Relaxed crystal structures

Cd6PdO8 (Fm-3m), relaxed in HSE06:
{"group": "Fm-3m", "cell": {"a": 9.307}, "sites": [["Cd", "24d", 0, 0.25, 0.25], ["Pd", "4a", 0, 0, 0], ["O", "8c", 0.25, 0.25, 0.25], ["O", "24e", 0.2152, 0, 0]]}

Tl2CdO2 (P-3m1), relaxed in HSE06:
{"group": "P-3m1", "cell": {"a": 3.444, "c": 9.455}, "sites": [["Cd", "1a", 0, 0, 0], ["O", "2d", "1/3", "2/3", 0.1371], ["Tl", "2d", "2/3", "1/3", 0.3021]]}

Tl2CdO2 (I4/mmm), relaxed in HSE06:
{"group": "I4/mmm", "cell": {"a": 4.238, "c": 12.52}, "sites": [["Cd", "2a", 0, 0, 0], ["O", "4e", 0, 0, 0.1582], ["Tl", "4e", 0, 0, 0.3412]]}

Cu2CdO2 (I41/amd), relaxed in HSE06:
{"group": "I4_1/amd", "origin": 2, "cell": {"a": 5.437, "c": 8.956}, "sites": [["Cd", "4a", 0, 0.75, 0.125], ["Cu", "8d", 0, 0, 0.5], ["O", "8e", 0, 0.25, 0.6386]]}

Cd6PtO8 (Fm-3m), relaxed in HSE06:
{"group": "Fm-3m", "cell": {"a": 9.329}, "sites": [["Cd", "24d", 0, 0.25, 0.25], ["Pt", "4a", 0, 0, 0], ["O", "8c", 0.25, 0.25, 0.25], ["O", "24e", 0.2163, 0, 0]]}
